Relaxed structures from a DFT study of interstitial N in ZnO (P63mc)

They can include metastable forms and reference structures, such as a clean host or a free molecule. Learned potentials proposed many of the starting structures, and made any amorphous part.

A periodic cell (NO70Zn70, net moment 1 μB), relaxed in HSE06:
141
Lattice="0 11.2078 -5.2115 8.0885 -8.4059 -5.2115 -8.0885 -8.4059 -5.2115" pbc="T T T"
O 0.001 -9.352 -13.647
O -0.083 -3.685 -13.538
Zn 1.618 -4.64 -13.15
Zn -0.005 -7.48 -13.018
Zn -1.661 -4.694 -12.981
Zn -3.236 -1.878 -13.034
Zn -0.013 -1.808 -12.975
Zn 3.248 -1.808 -12.974
O -0.053 -12.977 -11.051
O -3.233 -7.467 -11.067
O 1.618 -4.665 -11.119
O -3.207 -1.91 -11.059
O -4.791 0.811 -11.066
O 1.618 -10.269 -11.039
O -1.635 -10.226 -11.046
O 0.001 -7.472 -11.044
O 3.235 -7.472 -11.044
O -1.624 -4.696 -11.016
O 0 -1.848 -11.01
O 3.236 -1.847 -11.01
O -1.624 0.948 -11.047
O 1.618 0.937 -11.05
O 4.86 0.948 -11.047
Zn 1.618 -6.512 -10.455
Zn 0.011 -3.743 -10.463
Zn 3.224 -3.743 -10.463
Zn -1.675 -12.07 -10.415
Zn 1.618 -12.143 -10.417
Zn 0.003 -9.336 -10.418
Zn -1.618 -6.559 -10.404
Zn -3.231 -3.759 -10.406
Zn -4.828 -1.024 -10.411
Zn -1.632 -0.921 -10.424
Zn 1.618 -0.92 -10.4
Zn 4.867 -0.921 -10.424
Zn -6.47 1.588 -10.393
Zn -3.262 1.863 -10.426
Zn -0.001 1.867 -10.428
Zn 3.237 1.867 -10.428
Zn 6.498 1.863 -10.426
Zn -0.257 -14.738 -10.267
O -4.841 -6.51 -8.492
O 1.618 -6.536 -8.468
O 0.001 -3.747 -8.473
O 3.235 -3.747 -8.473
O -1.625 -0.93 -8.451
O 4.861 -0.93 -8.451
O -1.609 4.663 -8.457
O 1.618 4.668 -8.461
O 4.844 4.663 -8.457
O -1.634 -12.116 -8.437
O 1.618 -12.14 -8.436
O -3.257 -9.326 -8.441
O -0.004 -9.341 -8.44
O 3.239 -9.341 -8.44
O -1.627 -6.549 -8.428
O 4.862 -6.549 -8.428
O -6.471 -3.74 -8.437
O -3.23 -3.73 -8.434
O 6.466 -3.73 -8.434
O -4.854 -0.946 -8.435
O 1.618 -0.934 -8.426
O -6.471 1.843 -8.445
O -3.242 1.867 -8.448
O 0 1.868 -8.448
O 3.235 1.868 -8.448
O 6.477 1.867 -8.448
O -4.77 4.722 -8.326
Zn -0.012 -1.882 -7.852
Zn 3.247 -1.882 -7.852
Zn -4.866 -10.294 -7.829
Zn 1.618 -10.266 -7.818
Zn -1.636 -10.248 -7.811
Zn 4.872 -10.248 -7.811
Zn -3.263 -7.462 -7.811
Zn 0.007 -7.47 -7.832
Zn 3.229 -7.47 -7.832
Zn -4.849 -4.666 -7.814
Zn -1.611 -4.672 -7.828
Zn 1.618 -4.67 -7.84
Zn 4.847 -4.672 -7.828
Zn -6.471 -1.874 -7.803
Zn -3.23 -1.865 -7.808
Zn 6.466 -1.865 -7.808
Zn -4.848 0.925 -7.806
Zn -1.621 0.933 -7.832
Zn 1.618 0.936 -7.825
Zn 4.857 0.933 -7.832
Zn -3.192 3.712 -7.77
Zn 0.008 3.738 -7.829
Zn 3.227 3.738 -7.829
Zn -1.617 6.528 -7.822
Zn 1.618 6.531 -7.82
N -6.469 -7.932 -6.123
O 0.013 -7.478 -5.853
O 3.223 -7.478 -5.853
O 1.618 -4.674 -5.861
O -0.018 -1.886 -5.876
O 3.254 -1.886 -5.876
O -1.62 0.939 -5.855
O -0.001 3.743 -5.854
O 3.236 3.743 -5.854
O -0.062 9.218 -5.855
O -3.231 -7.461 -5.826
O 6.466 -7.461 -5.826
O -1.613 -4.673 -5.844
O 4.849 -4.673 -5.844
O -4.801 -4.571 -5.84
O -3.219 -1.821 -5.835
O 1.618 0.93 -5.844
O -3.23 3.71 -5.805
O -1.646 6.496 -5.847
O 1.618 6.506 -5.84
Zn 1.618 -0.971 -5.295
Zn -0.009 1.877 -5.253
Zn 3.244 1.877 -5.253
O -6.471 -6.916 -5.233
Zn -1.581 -6.541 -5.221
Zn 1.618 -6.534 -5.224
Zn 4.816 -6.541 -5.221
Zn -3.179 -3.665 -5.203
Zn 0.008 -3.74 -5.221
Zn 3.227 -3.741 -5.222
Zn -4.857 -0.93 -5.207
Zn -1.591 -0.915 -5.209
Zn 4.826 -0.915 -5.209
Zn -3.235 1.847 -5.193
Zn -1.622 4.648 -5.194
Zn 1.618 4.647 -5.204
Zn -0.025 7.382 -5.2
Zn -4.597 -6.332 -5.055
O 1.618 -1.015 -3.338
O -0.012 1.896 -3.281
O -0.001 -3.76 -3.248
O 3.237 -3.76 -3.248
O -3.219 -3.71 -3.226
O -1.596 -0.92 -3.229
Zn 1.618 0.903 -2.802
Zn 0.013 -1.888 -2.617
Zn -1.59 0.944 -2.6
Zn -0.004 3.74 -2.602

A periodic cell (NO70Zn70, charge +1, net moment 2 μB), relaxed in HSE06:
141
Lattice="0 11.2078 -5.2115 8.0885 -8.4059 -5.2115 -8.0885 -8.4059 -5.2115" pbc="T T T"
O 0.007 -9.368 -13.669
O 0.013 -3.72 -13.696
Zn -1.618 -4.729 -13.553
Zn 0.003 -7.502 -13.06
Zn 1.608 -4.667 -13.028
Zn -3.234 -1.86 -13.03
Zn -0.002 -1.86 -13.03
Zn 3.235 -1.869 -13.032
O -1.617 -5.21 -11.472
O 0.004 -13.052 -11.067
O -1.618 -10.28 -11.055
O 1.652 -10.304 -11.066
O 0.044 -7.554 -11.074
O 3.226 -1.875 -11.05
O -3.271 -1.777 -11.051
O 0.035 -1.777 -11.051
O 4.819 0.908 -11.086
O -4.858 0.98 -11.054
O -1.618 0.951 -11.053
O 1.622 0.98 -11.054
O 3.231 -7.458 -11.045
O 1.615 -4.66 -11.042
N -1.618 -4.204 -10.752
Zn 6.471 1.787 -10.552
Zn 0.044 -14.911 -10.489
Zn 1.631 -12.153 -10.409
Zn -1.618 -12.147 -10.424
Zn 0.04 -9.426 -10.427
Zn 1.609 -6.54 -10.422
Zn 3.274 -3.742 -10.433
Zn -4.902 -0.858 -10.417
Zn -1.618 -0.904 -10.411
Zn 1.666 -0.858 -10.417
Zn 4.853 -0.95 -10.434
Zn -6.483 1.886 -10.425
Zn -3.229 1.876 -10.413
Zn -0.007 1.876 -10.413
Zn 3.247 1.886 -10.426
Zn -1.618 -6.975 -10.32
Zn -3.515 -3.515 -10.27
Zn 0.28 -3.515 -10.269
O 6.471 1.765 -8.568
O -3.23 -9.336 -8.453
O -0.005 -9.336 -8.453
O 3.222 -9.335 -8.453
O -6.462 -3.747 -8.458
O 3.227 -3.746 -8.458
O 6.471 -3.738 -8.456
O 4.846 -0.962 -8.458
O 4.84 4.686 -8.485
O -1.618 -12.143 -8.445
O 1.616 -12.138 -8.437
O -4.84 -6.535 -8.449
O -1.618 -6.543 -8.449
O 1.604 -6.535 -8.449
O 4.855 -6.54 -8.427
O -3.272 -3.702 -8.364
O 0.037 -3.702 -8.364
O -4.854 -0.918 -8.44
O -1.618 -0.928 -8.436
O 1.619 -0.918 -8.441
O -6.485 1.876 -8.443
O -3.236 1.867 -8.438
O 0.001 1.867 -8.438
O 3.249 1.876 -8.443
O -4.859 4.663 -8.426
O -1.618 4.67 -8.445
O 1.623 4.662 -8.426
Zn 4.832 -10.287 -7.852
Zn -4.85 -10.269 -7.816
Zn -1.618 -10.274 -7.816
Zn 1.614 -10.269 -7.816
Zn -3.25 -7.481 -7.788
Zn 0.015 -7.481 -7.788
Zn 3.225 -7.474 -7.833
Zn -4.879 -4.69 -7.774
Zn -1.617 -4.653 -7.844
Zn 1.644 -4.691 -7.774
Zn 4.854 -4.66 -7.835
Zn -6.461 -1.881 -7.831
Zn 3.225 -1.88 -7.831
Zn 6.471 -1.875 -7.827
Zn -3.236 -1.814 -7.762
Zn 0.001 -1.814 -7.762
Zn -1.618 0.945 -7.804
Zn 4.85 0.904 -7.849
Zn -4.86 0.952 -7.811
Zn 1.625 0.952 -7.811
Zn -3.23 3.734 -7.819
Zn -0.005 3.734 -7.819
Zn 3.245 3.739 -7.816
Zn -1.618 6.538 -7.825
Zn 1.618 6.537 -7.82
O -6.455 -7.466 -5.855
O 3.219 -7.466 -5.855
O -1.618 -4.669 -5.865
O 4.849 -4.646 -5.855
O 3.201 -1.898 -5.855
O 4.809 0.852 -5.862
O 0.034 9.314 -5.874
O -3.229 -7.466 -5.828
O -0.006 -7.466 -5.828
O 6.471 -7.476 -5.782
O -4.851 -4.687 -5.813
O 1.615 -4.687 -5.813
O -3.229 -1.855 -5.801
O -0.007 -1.855 -5.801
O -1.618 0.932 -5.826
O 1.622 0.948 -5.834
O -3.225 3.723 -5.841
O -0.011 3.723 -5.841
O 3.238 3.746 -5.831
O -1.618 6.534 -5.848
O 1.627 6.531 -5.839
Zn 4.809 -6.505 -5.278
Zn -4.844 -6.549 -5.188
Zn -1.618 -6.522 -5.208
Zn 1.608 -6.549 -5.189
Zn -3.229 -3.739 -5.222
Zn -0.006 -3.739 -5.222
Zn 3.222 -3.747 -5.198
Zn 4.813 -1.02 -5.216
Zn -4.857 -0.922 -5.214
Zn -1.618 -0.921 -5.172
Zn 1.621 -0.921 -5.214
Zn -3.232 1.862 -5.2
Zn -0.003 1.862 -5.2
Zn 3.245 1.866 -5.21
Zn -1.618 4.67 -5.221
Zn 1.579 4.664 -5.221
Zn 0 7.456 -5.223
O -3.237 -3.748 -3.244
O 0.002 -3.748 -3.244
O 3.237 -3.732 -3.225
O -1.618 -0.93 -3.193
O 1.631 -0.929 -3.242
O -0.002 1.866 -3.215
Zn 0.021 -1.881 -2.64
Zn -1.618 0.939 -2.583
Zn 1.628 0.932 -2.622
Zn -0.001 3.746 -2.623

A periodic cell (NO70Zn70, charge +2, net moment 1 μB), relaxed in HSE06:
141
Lattice="0 11.2078 -5.2115 8.0885 -8.4059 -5.2115 -8.0885 -8.4059 -5.2115" pbc="T T T"
O 0.024 -3.739 -13.695
O 0 -9.374 -13.617
Zn -3.23 -1.875 -13.058
Zn -0.036 -7.515 -12.964
Zn -1.606 -4.667 -13.035
Zn 1.618 -4.696 -13.035
Zn 0.008 -1.868 -13.007
Zn 3.227 -1.868 -13.006
O -0.012 -13.03 -11.073
O -3.185 -7.496 -11.094
O -1.593 -4.692 -11.067
O 1.618 -4.685 -11.069
O -3.188 -1.911 -11.089
O -1.626 -10.264 -11.03
O 1.618 -10.284 -11.032
O 0.007 -7.496 -11.01
O 3.229 -7.496 -11.01
O 0.019 -1.873 -11.029
O 3.216 -1.873 -11.029
O -4.771 0.757 -10.959
O -1.618 0.942 -11.047
O 1.618 0.921 -11.007
O 4.854 0.943 -11.047
Zn -1.614 -0.933 -10.453
Zn 4.849 -0.933 -10.453
Zn -0.123 -14.835 -10.411
Zn -1.637 -12.118 -10.409
Zn 1.618 -12.134 -10.404
Zn 0.008 -9.359 -10.396
Zn -1.591 -6.545 -10.412
Zn 1.618 -6.544 -10.414
Zn -3.19 -3.754 -10.434
Zn 0.012 -3.751 -10.433
Zn 3.224 -3.751 -10.433
Zn -4.8 -1.108 -10.365
Zn 1.618 -0.937 -10.371
Zn -3.233 1.854 -10.393
Zn -0.002 1.873 -10.428
Zn 3.238 1.873 -10.428
Zn 6.468 1.854 -10.393
Zn -6.471 1.356 -10.194
O -4.71 -6.413 -8.6
O -6.471 -3.757 -8.464
O -3.188 -3.703 -8.461
O 0.006 -3.746 -8.456
O 3.229 -3.746 -8.456
O 6.424 -3.703 -8.461
O -1.626 -0.923 -8.473
O 4.862 -0.923 -8.472
O -4.877 4.667 -8.484
O -1.65 4.679 -8.49
O 1.618 4.705 -8.478
O 4.886 4.679 -8.489
O 1.618 -12.151 -8.434
O -1.61 -12.139 -8.435
O 0.007 -9.352 -8.421
O 3.228 -9.352 -8.421
O -3.262 -9.336 -8.433
O -1.605 -6.543 -8.438
O 1.618 -6.536 -8.437
O 4.841 -6.543 -8.438
O -4.853 -0.968 -8.406
O -6.471 1.81 -8.353
O -3.259 1.874 -8.434
O -0.012 1.892 -8.431
O 3.248 1.892 -8.431
O 6.494 1.874 -8.434
O 1.618 -0.91 -8.329
Zn -0.055 -1.896 -7.876
Zn 3.291 -1.896 -7.876
Zn -1.639 0.934 -7.859
Zn 4.874 0.935 -7.859
Zn 1.618 1.013 -7.86
Zn -0.012 3.79 -7.881
Zn 3.247 3.79 -7.881
Zn -1.604 -10.27 -7.811
Zn 1.618 -10.29 -7.784
Zn 4.839 -10.27 -7.811
Zn -3.227 -7.46 -7.84
Zn 0.012 -7.48 -7.822
Zn 3.224 -7.48 -7.822
Zn -1.606 -4.678 -7.819
Zn 1.618 -4.676 -7.822
Zn 4.841 -4.679 -7.819
Zn -4.805 -4.586 -7.833
Zn -6.471 -1.893 -7.786
Zn -3.214 -1.86 -7.789
Zn 6.449 -1.86 -7.789
Zn -4.817 0.891 -7.753
Zn -3.247 3.739 -7.823
Zn -1.623 6.53 -7.846
Zn 1.618 6.546 -7.802
Zn -4.709 -10.344 -7.671
N -6.472 -8.425 -6.346
O -6.471 -7.106 -6.269
O -3.266 -7.496 -5.864
O 6.501 -7.496 -5.864
O -4.841 -4.624 -5.862
O -0.016 -1.866 -5.85
O -1.668 0.91 -5.883
O -3.26 3.714 -5.855
O -0.021 3.795 -5.906
O 3.256 3.795 -5.906
O -1.665 6.494 -5.878
O 0 -7.473 -5.841
O 3.235 -7.473 -5.84
O -1.619 -4.667 -5.838
O 1.618 -4.651 -5.844
O 4.854 -4.667 -5.838
O -3.227 -1.858 -5.818
O 3.251 -1.866 -5.85
O 1.618 6.514 -5.831
Zn 1.618 -0.918 -5.739
O 1.618 0.993 -5.741
O -0.083 9.163 -5.747
Zn -0.128 1.944 -5.379
Zn 3.363 1.944 -5.379
Zn -1.62 -6.547 -5.252
Zn 4.856 -6.547 -5.252
Zn 1.618 -6.526 -5.244
Zn -4.731 -6.429 -5.2
Zn -3.216 -3.712 -5.197
Zn 0.001 -3.743 -5.216
Zn 3.234 -3.742 -5.216
Zn -4.861 -0.953 -5.184
Zn -1.624 -0.925 -5.202
Zn 4.859 -0.925 -5.202
Zn -3.262 1.861 -5.201
Zn 1.618 4.641 -5.233
Zn -1.664 4.652 -5.222
Zn -0.054 7.298 -5.154
O -0.143 1.992 -3.388
Zn 1.618 1.383 -3.255
O -3.243 -3.733 -3.224
O 0.017 -3.695 -3.234
O 3.218 -3.695 -3.234
O -1.591 -0.93 -3.222
Zn -1.626 0.946 -2.628
Zn -0.048 3.82 -2.621
Zn -0.145 -1.939 -2.46
O 1.618 -0.472 -2.414

A periodic cell (NO70Zn70, charge +3), relaxed in HSE06:
141
Lattice="0 11.2078 -5.2115 8.0885 -8.4059 -5.2115 -8.0885 -8.4059 -5.2115" pbc="T T T"
O 0.015 -9.312 -13.682
O -0.005 -3.731 -13.626
Zn -0.028 -7.48 -12.964
Zn 1.606 -4.63 -12.957
Zn -3.215 -1.864 -13.041
Zn 0.011 -1.835 -12.961
Zn 3.222 -1.845 -12.989
Zn -1.633 -4.653 -12.949
O -0.006 -13.038 -11.087
O 1.616 -10.275 -11.051
O -1.595 -10.236 -11.059
O -3.182 -1.894 -11.066
O -4.743 0.865 -11.098
O -1.57 0.907 -11.052
O 4.839 0.931 -11.066
O -3.207 -7.469 -11.045
O 0.006 -7.476 -11.019
O -1.596 -4.683 -11.007
O 1.613 -4.661 -11.01
O 0.022 -1.884 -11.008
O 3.236 -1.866 -11.03
O 1.613 0.897 -11.03
O 3.251 -7.485 -10.936
Zn -1.633 -12.069 -10.423
Zn 1.605 -12.123 -10.403
Zn 0.019 -9.334 -10.39
Zn -1.597 -6.547 -10.384
Zn 1.614 -6.53 -10.396
Zn -3.209 -3.744 -10.415
Zn 0.005 -3.738 -10.362
Zn 3.229 -3.732 -10.403
Zn -4.781 -1.019 -10.435
Zn -1.59 -0.948 -10.403
Zn 1.622 -0.948 -10.363
Zn 4.844 -0.932 -10.421
Zn -3.134 1.846 -10.435
Zn 0.025 1.858 -10.413
Zn 3.181 1.858 -10.423
Zn -0.341 -14.698 -10.266
Zn 6.119 2.06 -10.275
Zn -5.997 1.594 -9.973
O -1.593 -12.152 -8.455
O -4.826 -6.515 -8.474
O -6.473 -3.709 -8.477
O 6.474 -3.701 -8.469
O -4.859 -0.908 -8.465
O 4.875 -0.917 -8.46
O -3.266 1.86 -8.465
O -1.653 4.659 -8.467
O 1.619 4.674 -8.457
O 4.873 4.669 -8.453
O 1.615 -12.154 -8.44
O 3.228 -9.352 -8.405
O -3.217 -9.346 -8.443
O 0.012 -9.349 -8.428
O -1.615 -6.547 -8.418
O 1.618 -6.538 -8.425
O 4.86 -6.523 -8.402
O -3.244 -3.733 -8.445
O -0.004 -3.732 -8.389
O 3.244 -3.734 -8.44
O -1.62 -0.93 -8.424
O 1.616 -0.923 -8.376
O 0.006 1.882 -8.431
O 3.253 1.869 -8.441
O 6.482 1.884 -8.42
O -4.872 4.665 -8.446
O -6.428 1.852 -8.214
Zn -4.83 -10.286 -7.873
Zn 3.266 -1.872 -7.85
Zn -1.616 0.948 -7.853
Zn -0.008 3.763 -7.852
Zn -1.641 6.526 -7.865
Zn 1.635 6.537 -7.862
Zn -1.598 -10.283 -7.817
Zn 1.612 -10.287 -7.792
Zn 4.848 -10.282 -7.837
Zn -3.228 -7.484 -7.84
Zn 0.011 -7.481 -7.815
Zn 3.232 -7.473 -7.819
Zn -1.633 -4.679 -7.826
Zn 1.633 -4.674 -7.824
Zn -4.866 -4.648 -7.843
Zn 4.865 -4.648 -7.815
Zn -6.447 -1.86 -7.795
Zn -3.242 -1.872 -7.839
Zn -0.013 -1.868 -7.795
Zn 6.465 -1.854 -7.802
Zn 4.845 0.919 -7.79
Zn 1.623 0.963 -7.81
Zn -3.238 3.71 -7.799
Zn 3.24 3.75 -7.848
Zn -4.746 0.87 -7.639
O -6.766 -7.94 -5.882
O -3.251 -7.5 -5.851
O -4.877 -4.654 -5.861
O -3.273 -1.853 -5.864
O 3.286 -1.868 -5.875
O -1.649 0.974 -5.876
O -0.01 3.801 -5.869
O 3.261 3.763 -5.869
O -1.634 6.55 -5.879
O 1.645 6.554 -5.87
O 0.263 9.863 -5.893
O 0.002 -7.491 -5.835
O 3.214 -7.491 -5.834
O 6.38 -7.403 -5.818
O -1.665 -4.695 -5.842
O 1.634 -4.676 -5.842
O 4.866 -4.625 -5.84
O -0.031 -1.874 -5.771
O 1.62 0.981 -5.789
O -3.258 3.732 -5.842
Zn 1.665 -0.947 -5.398
Zn -0.015 -3.811 -5.3
Zn -1.689 -0.878 -5.295
Zn -0.058 1.933 -5.307
Zn 3.302 1.914 -5.279
Zn -1.586 -6.56 -5.231
Zn 1.605 -6.543 -5.224
Zn 4.73 -6.455 -5.21
Zn -3.234 -3.688 -5.228
Zn 3.232 -3.718 -5.226
Zn -4.876 -0.955 -5.152
Zn 4.874 -0.924 -5.205
Zn -3.236 1.891 -5.151
Zn 1.647 4.643 -5.243
Zn -1.662 4.655 -5.228
Zn -4.54 -6.343 -5.096
Zn 0 7.101 -5.118
O 1.664 -0.956 -3.364
O -0.006 -3.774 -3.275
O -3.255 -3.742 -3.251
O -1.653 -0.911 -3.284
O -0.031 1.907 -3.296
O 3.25 -3.743 -3.246
Zn -0.018 -1.883 -3.188
Zn 1.616 0.962 -3.174
Zn -1.614 0.944 -2.613
Zn -0.002 3.768 -2.648
N 0.421 -0.219 -1.203

A periodic cell (NO70Zn70, charge +3), relaxed in HSE06:
141
Lattice="0 11.2078 -5.2115 8.0885 -8.4059 -5.2115 -8.0885 -8.4059 -5.2115" pbc="T T T"
O 0.009 -9.362 -13.634
O 0.012 -3.73 -13.645
Zn -3.196 -1.927 -13.065
Zn -0.02 -7.51 -12.967
Zn -1.61 -4.693 -12.998
Zn 1.618 -4.691 -13.026
Zn 0.016 -1.849 -12.968
Zn 3.22 -1.848 -12.968
O -0.009 -13.034 -11.067
O -3.163 -7.5 -11.1
O 1.618 -4.682 -11.065
O -3.195 -1.895 -11.097
O -1.614 -10.256 -11.034
O 1.618 -10.293 -11.043
O 0.018 -7.492 -11.019
O 3.218 -7.492 -11.019
O -1.601 -4.69 -11.043
O 0.022 -1.867 -11
O 3.214 -1.867 -11
O -4.785 0.799 -10.997
O -1.622 0.943 -11.049
O 1.618 0.913 -10.99
O 4.858 0.944 -11.049
Zn -1.641 -12.096 -10.413
Zn 1.618 -12.131 -10.391
Zn 0.02 -9.353 -10.401
Zn -1.574 -6.548 -10.402
Zn 1.618 -6.538 -10.406
Zn 0.013 -3.752 -10.423
Zn 3.223 -3.752 -10.423
Zn -3.193 -3.735 -10.421
Zn -4.804 -1.091 -10.372
Zn -1.617 -0.931 -10.445
Zn 4.853 -0.93 -10.445
Zn -3.221 1.864 -10.387
Zn -0.001 1.865 -10.416
Zn 3.237 1.865 -10.416
Zn 6.457 1.864 -10.387
Zn -0.269 -14.752 -10.306
Zn 1.618 -0.936 -10.335
Zn -6.47 1.353 -10.224
O -4.702 -6.417 -8.609
O -6.471 -3.763 -8.468
O -3.2 -3.701 -8.454
O 6.436 -3.701 -8.454
O -1.635 -0.929 -8.47
O 4.871 -0.929 -8.47
O -1.666 4.645 -8.503
O 4.901 4.645 -8.503
O 1.618 4.684 -8.485
O -1.603 -12.142 -8.436
O 1.618 -12.149 -8.424
O -3.241 -9.339 -8.44
O 0.022 -9.349 -8.427
O 3.214 -9.349 -8.427
O -1.603 -6.548 -8.431
O 1.618 -6.535 -8.436
O 4.838 -6.548 -8.431
O 0.002 -3.75 -8.447
O 3.234 -3.749 -8.447
O -4.862 -0.956 -8.422
O -6.47 1.831 -8.397
O -3.269 1.868 -8.438
O -0.016 1.881 -8.412
O 3.252 1.88 -8.412
O 6.505 1.868 -8.438
O -4.865 4.677 -8.433
O 1.618 -0.908 -8.281
Zn -0.069 -1.904 -7.871
Zn 3.305 -1.904 -7.87
Zn -1.653 0.924 -7.863
Zn 4.889 0.924 -7.863
Zn 1.618 1.017 -7.859
Zn -0.014 3.787 -7.889
Zn 3.25 3.787 -7.889
Zn -1.656 6.479 -7.854
Zn -1.568 -10.27 -7.812
Zn 1.618 -10.288 -7.769
Zn 4.804 -10.27 -7.812
Zn -3.226 -7.46 -7.847
Zn 0.018 -7.481 -7.821
Zn 3.218 -7.481 -7.821
Zn -1.615 -4.68 -7.825
Zn 1.618 -4.677 -7.825
Zn 4.851 -4.68 -7.825
Zn -4.812 -4.6 -7.83
Zn -6.471 -1.898 -7.794
Zn -3.23 -1.857 -7.792
Zn 6.466 -1.857 -7.792
Zn -4.832 0.895 -7.756
Zn -3.242 3.713 -7.787
Zn 1.618 6.52 -7.809
Zn -4.54 -10.485 -7.678
N -6.47 -8.336 -6.45
O -6.469 -7.117 -6.308
O -3.273 -7.494 -5.869
O 6.509 -7.494 -5.869
O -4.844 -4.628 -5.855
O -1.69 0.906 -5.889
O -0.022 3.815 -5.913
O 3.257 3.815 -5.913
O -1.658 6.511 -5.886
O 0.004 -7.489 -5.841
O 3.231 -7.489 -5.84
O -1.634 -4.676 -5.841
O 1.618 -4.662 -5.848
O 4.869 -4.676 -5.841
O -3.239 -1.85 -5.823
O -0.022 -1.872 -5.842
O 3.258 -1.872 -5.842
Zn 1.618 -0.93 -5.774
O -3.252 3.716 -5.831
O 1.618 6.533 -5.84
O -0.068 9.206 -5.786
O 1.618 0.997 -5.661
Zn -0.187 1.975 -5.409
Zn 3.422 1.974 -5.408
Zn -1.6 -6.555 -5.265
Zn 4.836 -6.555 -5.265
Zn 1.618 -6.534 -5.249
Zn -0.002 -3.757 -5.24
Zn 3.238 -3.757 -5.24
Zn -3.212 -3.691 -5.201
Zn -4.873 -0.947 -5.19
Zn -1.63 -0.927 -5.214
Zn 4.866 -0.927 -5.214
Zn -3.279 1.858 -5.19
Zn -1.66 4.672 -5.209
Zn 1.618 4.656 -5.235
Zn -0.049 7.316 -5.161
Zn -4.584 -6.347 -5.095
Zn 1.617 1.4 -3.52
O -0.151 1.989 -3.399
O -0.002 -3.767 -3.254
O 3.237 -3.767 -3.254
O -3.249 -3.736 -3.224
O -1.612 -0.934 -3.229
Zn -1.627 0.946 -2.636
Zn -0.041 3.807 -2.618
Zn -0.312 -2.079 -2.466
O 1.617 -0.355 -2.414

A periodic cell (NO70Zn70, charge +1, net moment 2 μB), relaxed in HSE06:
141
Lattice="0 11.2078 -5.2115 8.0885 -8.4059 -5.2115 -8.0885 -8.4059 -5.2115" pbc="T T T"
O 0.025 -3.74 -13.698
O 0 -9.374 -13.619
Zn -3.229 -1.877 -13.059
Zn -0.035 -7.516 -12.967
Zn -1.604 -4.669 -13.037
Zn 1.619 -4.696 -13.037
Zn 0.009 -1.869 -13.009
Zn 3.227 -1.869 -13.008
O -0.011 -13.027 -11.074
O -3.182 -7.495 -11.095
O -1.592 -4.692 -11.069
O 1.617 -4.685 -11.071
O -3.187 -1.91 -11.091
O -1.625 -10.264 -11.031
O 1.618 -10.282 -11.034
O 0.008 -7.495 -11.013
O 3.226 -7.495 -11.013
O 0.02 -1.872 -11.033
O 3.215 -1.873 -11.032
O -4.77 0.756 -10.963
O -1.618 0.943 -11.049
O 1.617 0.921 -11.01
O 4.852 0.942 -11.047
Zn -1.611 -0.932 -10.454
Zn 4.846 -0.933 -10.452
Zn -0.122 -14.834 -10.414
Zn -1.638 -12.117 -10.411
Zn 1.618 -12.132 -10.406
Zn 0.008 -9.358 -10.397
Zn -1.589 -6.544 -10.413
Zn 1.618 -6.543 -10.415
Zn -3.188 -3.752 -10.434
Zn 0.012 -3.749 -10.434
Zn 3.222 -3.75 -10.433
Zn -4.799 -1.109 -10.368
Zn 1.617 -0.936 -10.37
Zn -3.233 1.853 -10.396
Zn -0.001 1.872 -10.425
Zn 3.236 1.872 -10.425
Zn 6.468 1.853 -10.396
Zn -6.469 1.354 -10.198
O -4.709 -6.415 -8.598
O -6.47 -3.757 -8.465
O -3.188 -3.704 -8.463
O 0.006 -3.746 -8.458
O 3.229 -3.746 -8.456
O 6.424 -3.703 -8.462
O -1.626 -0.925 -8.475
O 4.862 -0.925 -8.472
O -4.877 4.666 -8.486
O -1.65 4.677 -8.49
O 1.618 4.702 -8.478
O 4.887 4.677 -8.49
O 1.618 -12.152 -8.437
O -1.609 -12.14 -8.437
O 0.008 -9.353 -8.423
O 3.228 -9.353 -8.423
O -3.261 -9.336 -8.434
O -1.603 -6.544 -8.439
O 1.618 -6.538 -8.439
O 4.839 -6.543 -8.439
O -4.852 -0.969 -8.408
O -6.47 1.81 -8.356
O -3.259 1.873 -8.437
O -0.01 1.889 -8.429
O 3.246 1.889 -8.428
O 6.495 1.872 -8.436
O 1.618 -0.91 -8.333
Zn -0.052 -1.896 -7.873
Zn 3.287 -1.895 -7.872
Zn -1.638 0.933 -7.859
Zn 4.874 0.933 -7.859
Zn -0.012 3.788 -7.881
Zn 3.248 3.788 -7.881
Zn -1.604 -10.271 -7.812
Zn 1.618 -10.291 -7.785
Zn 4.841 -10.271 -7.811
Zn -3.225 -7.46 -7.841
Zn 0.013 -7.481 -7.821
Zn 3.223 -7.481 -7.821
Zn -1.605 -4.679 -7.82
Zn 1.618 -4.676 -7.822
Zn 4.841 -4.678 -7.82
Zn -4.805 -4.589 -7.835
Zn -6.47 -1.893 -7.788
Zn -3.212 -1.861 -7.79
Zn 6.449 -1.861 -7.79
Zn -4.816 0.89 -7.755
Zn 1.618 1.008 -7.849
Zn -3.248 3.738 -7.824
Zn -1.623 6.53 -7.847
Zn 1.618 6.544 -7.803
Zn -4.714 -10.345 -7.678
N -6.461 -8.418 -6.345
O -6.471 -7.101 -6.272
O -3.268 -7.496 -5.865
O 6.502 -7.496 -5.864
O -4.841 -4.621 -5.863
O -1.672 0.91 -5.884
O -3.262 3.714 -5.857
O -0.022 3.797 -5.906
O 3.257 3.797 -5.906
O -1.667 6.496 -5.878
O -0.001 -7.475 -5.841
O 3.235 -7.475 -5.84
O -1.62 -4.669 -5.84
O 1.617 -4.654 -5.845
O 4.855 -4.669 -5.839
O -3.229 -1.858 -5.82
O -0.019 -1.869 -5.85
O 3.252 -1.868 -5.848
O 1.618 6.514 -5.831
O -0.081 9.165 -5.752
Zn 1.616 -0.924 -5.712
O 1.618 0.992 -5.724
Zn -0.133 1.945 -5.378
Zn 3.367 1.945 -5.379
Zn -1.621 -6.549 -5.252
Zn 4.856 -6.549 -5.252
Zn 1.617 -6.528 -5.244
Zn -4.731 -6.427 -5.202
Zn -3.215 -3.711 -5.198
Zn 0.001 -3.745 -5.216
Zn 3.233 -3.745 -5.216
Zn -4.86 -0.952 -5.185
Zn -1.624 -0.926 -5.201
Zn 4.859 -0.925 -5.202
Zn -3.264 1.862 -5.201
Zn 1.617 4.64 -5.234
Zn -1.665 4.654 -5.222
Zn -0.054 7.299 -5.157
O -0.144 1.992 -3.387
Zn 1.617 1.367 -3.281
O -3.243 -3.734 -3.225
O 0.017 -3.699 -3.234
O 3.22 -3.699 -3.235
O -1.591 -0.93 -3.221
Zn -1.627 0.946 -2.629
Zn -0.047 3.817 -2.623
Zn -0.136 -1.937 -2.468
O 1.622 -0.47 -2.412
